Relaxed surfaces of Ca3Li4AlPN6 (P2/m)

Miller indices refer to the conventional cell with roughly a = 5.9 Å, b = 10.0 Å, c = 5.7 Å, beta = 92.2°. A slab's termination, or an adsorbate's site, needn't be the most stable one. Unless it was free, the lattice is the bulk crystal's, which may come from another functional.

A (20-1) slab (8 Al, 24 Ca, 32 Li, 48 N and 8 P atoms), relaxed in r2SCAN with the first 56 atoms held:
120
Lattice="10.144 0 0 0 12.7263 0 0 0 24.7491" pbc="T T F"
P 5.072 2.413 10.269
Li 3.24 8.708 10.338
Li 6.904 8.708 10.338
Al 0 8.769 10.305
N 3.715 3.227 10.667
N 6.429 3.227 10.667
N 1.597 9.739 10.74
N 8.547 9.739 10.74
N 5.072 0.761 10.816
Ca 1.647 5.152 11.039
Ca 5.072 5.152 11.039
Ca 8.497 5.152 11.039
N 0 6.98 11.02
Ca 0 11.516 11.039
Ca 3.159 11.516 11.039
Ca 6.985 11.516 11.039
N 0 3.325 11.059
N 1.597 0.566 11.339
N 8.547 0.566 11.339
N 5.072 9.544 11.262
N 3.715 7.078 11.412
N 6.429 7.078 11.412
Li 3.24 1.597 11.741
Li 6.904 1.597 11.741
Al 0 1.536 11.774
P 5.072 7.892 11.81
Li 1.682 7.983 11.898
Li 8.462 7.983 11.898
Li 1.682 9.999 12.851
Li 8.462 9.999 12.851
P 5.072 10.09 12.94
Al 0 3.72 12.975
Li 3.24 3.658 13.008
Li 6.904 3.658 13.008
N 3.715 10.904 13.337
N 6.429 10.904 13.337
N 1.597 4.69 13.41
N 8.547 4.69 13.41
N 5.072 8.438 13.487
Ca 1.647 0.103 13.71
Ca 5.072 0.103 13.71
Ca 8.497 0.103 13.71
N 0 1.931 13.69
Ca 0 6.466 13.71
Ca 3.159 6.466 13.71
Ca 6.985 6.466 13.71
N 0 11.002 13.729
N 5.072 4.495 13.933
N 1.597 8.243 14.009
N 8.547 8.243 14.009
N 3.715 2.029 14.082
N 6.429 2.029 14.082
Al 0 9.213 14.444
Li 3.24 9.274 14.411
Li 6.904 9.274 14.411
P 5.072 2.843 14.48
Li 3.185 1.043 7.713
Li 6.959 1.043 7.713
Li 1.821 7.335 7.662
Li 8.323 7.335 7.662
Al 0 1.041 7.925
N 1.575 2.023 8.111
N 8.569 2.023 8.111
P 5.072 7.441 8.195
N 3.695 8.268 8.19
N 6.449 8.268 8.19
Ca 5.072 10.266 8.216
Ca 0 3.835 8.269
Ca 3.152 3.872 8.279
Ca 6.992 3.872 8.279
N 0 8.368 8.386
Ca 1.601 10.223 8.359
Ca 8.543 10.223 8.359
N 5.072 5.883 8.543
N 0 11.99 8.469
N 5.072 1.867 8.606
N 1.599 5.599 8.696
N 8.545 5.599 8.696
N 3.715 12.129 8.764
N 6.429 12.129 8.764
Al 0 6.567 9.103
P 5.072 0.223 9.152
Li 1.774 0.281 9.302
Li 8.37 0.281 9.302
Li 3.204 6.591 9.296
Li 6.94 6.591 9.296
Li 1.686 2.35 10.185
Li 8.458 2.35 10.185
Li 1.686 2.906 14.564
Li 8.458 2.906 14.564
Li 1.774 4.975 15.447
Li 8.37 4.975 15.447
Li 3.204 11.391 15.453
Li 6.94 11.391 15.453
P 5.072 5.033 15.597
Al 0 11.415 15.646
N 3.715 5.853 15.985
N 6.429 5.853 15.985
N 5.072 3.388 16.143
N 1.599 12.384 16.053
N 8.545 12.384 16.053
N 5.072 12.099 16.206
N 0 5.992 16.28
Ca 1.601 7.759 16.39
Ca 8.543 7.759 16.39
N 0 9.614 16.363
Ca 0 1.421 16.481
Ca 3.152 1.384 16.47
Ca 6.992 1.384 16.47
Ca 5.072 7.716 16.534
N 1.575 3.233 16.638
N 8.569 3.233 16.638
N 3.695 9.714 16.56
N 6.449 9.714 16.56
P 5.072 10.541 16.554
Al 0 4.215 16.824
Li 3.185 4.213 17.036
Li 6.959 4.213 17.036
Li 1.821 10.647 17.087
Li 8.323 10.647 17.087
